Relaxed crystal structures

Rh2TeS2 (Pbcn), relaxed in r2SCAN:
{"group": "Pbcn", "cell": {"a": 8.62, "b": 6.323, "c": 6.573}, "sites": [["Rh", "8d", 0.1153, 0.232, 0.0409], ["Te", "4c", 0, 0.5526, 0.25], ["S", "8d", 0.1473, 0.113, 0.3992]]}

LaRhS3 (Pnma), relaxed in PBE:
{"group": "Pnma", "cell": {"a": 7.062, "b": 9.216, "c": 6.164}, "sites": [["La", "4c", 0.1034, 0.25, 0.9433], ["Rh", "4b", 0, 0, 0.5], ["S", "4c", 0.4773, 0.25, 0.1119], ["S", "8d", 0.3103, 0.0426, 0.6687]]}

RhRuS3 (R32), relaxed in PBE:
{"group": "R32", "cell": {"a": 6.107, "c": 15.294}, "sites": [["Ru", "6c", 0, 0, 0.0887], ["Rh", "6c", 0, 0, 0.3993], ["S", "9d", 0.3111, 0, 0], ["S", "9e", 0.6932, 0, 0.5]]}

Rh2Ge3S3 (R-3), relaxed in r2SCAN:
{"group": "R-3", "cell": {"a": 11.761, "c": 7.257}, "sites": [["Rh", "3b", 0, 0, 0.5], ["Rh", "9d", 0.5, 0, 0.5], ["S", "18f", 0.1674, 0.9834, 0.3288], ["Ge", "18f", 0.0669, 0.7931, 0.1332]]}

RhGeS (P21/c), relaxed in PBE:
{"group": "P2_1/c", "cell": {"a": 6.003, "b": 6.012, "c": 6.137, "beta": 114.3}, "sites": [["Rh", "4e", 0.2608, -0.0047, 0.2864], ["Ge", "4e", 0.3375, 0.3651, 0.181], ["S", "4e", 0.1623, 0.6186, 0.3687]]}

RhSnS (P21/c), relaxed in PBE:
{"group": "P2_1/c", "cell": {"a": 6.264, "b": 6.285, "c": 6.483, "beta": 115.95}, "sites": [["Rh", "4e", 0.2461, -0.0158, 0.2834], ["Sn", "4e", 0.3336, 0.3621, 0.1824], ["S", "4e", 0.158, 0.6248, 0.3799]]}

RhSnS (P21/c), relaxed in r2SCAN:
{"group": "P2_1/c", "cell": {"a": 6.226, "b": 6.257, "c": 6.439, "beta": 115.87}, "sites": [["Rh", "4e", 0.2483, -0.0133, 0.2829], ["Sn", "4e", 0.3337, 0.3627, 0.1811], ["S", "4e", 0.1589, 0.6238, 0.3772]]}

Rh2GeS3 (P21), relaxed in PBE:
{"group": "P2_1", "cell": {"a": 5.77, "b": 5.77, "c": 5.792, "beta": 92.47}, "sites": [["Rh", "2a", 0.003, 0, 0.7515], ["Rh", "2a", 0.4963, -0.0067, 0.2559], ["Ge", "2a", 0.3869, 0.382, 0.1295], ["S", "2a", 0.6144, 0.6125, 0.3703], ["S", "2a", 0.1188, 0.6109, 0.6433], ["S", "2a", 0.8813, 0.3841, 0.8633]]}
